Computed properties of Na5AgTe3 (P-62m)

This crystal was derived from K5AgSe3 (P-62m; itself a randomly generated crystal) by replacing Se by Te, then replacing K by Na.

Method
Our DFT code relaxed the cell in PBEsol, with our DFT code's soft PAW datasets, plane waves to 420 eV, Gaussian smearing of 0.02 eV. That geometry also served for the hybrid HSE06@PBE (GPAW). A copy was also relaxed with the machine-learned potential PET-OMat-S.

Computing times, on virtual CPUs of a shared Intel Xeon (Granite Rapids) server
Method | k-points | One run
PBEsol (our DFT code) | 3×3×5 | 54 s on 1 CPU
HSE06@PBE (GPAW) | 2×2×3 | not given
PET-OMat-S | n/a | under 1 s on 1 CPU
One run is the wall time to compute the 9-atom cell from scratch, at fixed geometry with those k-points, plus any analysis of its bands, orbitals and charges, which differs between methods.

A machine-learned potential finds that this structure, once disturbed, distorts and gains at least 76 meV per atom. Spin-orbit coupling is left out of the properties listed below, though the crystal holds Te.

Properties
Band gap (eV): PBEsol gives 0.67, HSE06@PBE gives 1.38
Formation energy (eV/atom): PBEsol gives −0.629, PET-OMat-S gives −0.682
Volume per atom (Å³): PBEsol gives 32.30, PET-OMat-S gives 33.75
Harmonic-mean electron mass (m_e): PBEsol gives 0.165
Highest TO phonon at Γ (cm⁻¹): PBEsol gives 199, PET-OMat-S gives 192

In PBEsol the gap is direct; the valence edge is mainly Te p; the conduction edge is mainly Na s and Te s.

Stability
At 0 K, PBEsol finds a vibration that is very soft or unstable.

Structure
The crystal is hexagonal (P-62m). Its primitive cell in POSCAR format:
Na5AgTe3
1.0
8.6158 0 0
-4.3079 7.4615 0
0 0 4.5225
Na Te Ag
5 3 1
Direct
0.2581 0 0.5
0.6667 0.3333 0
0.7419 0.7419 0.5
0 0.2581 0.5
0.3333 0.6667 0
0 0.6866 0
0.3134 0.3134 0
0.6866 0 0
0 0 0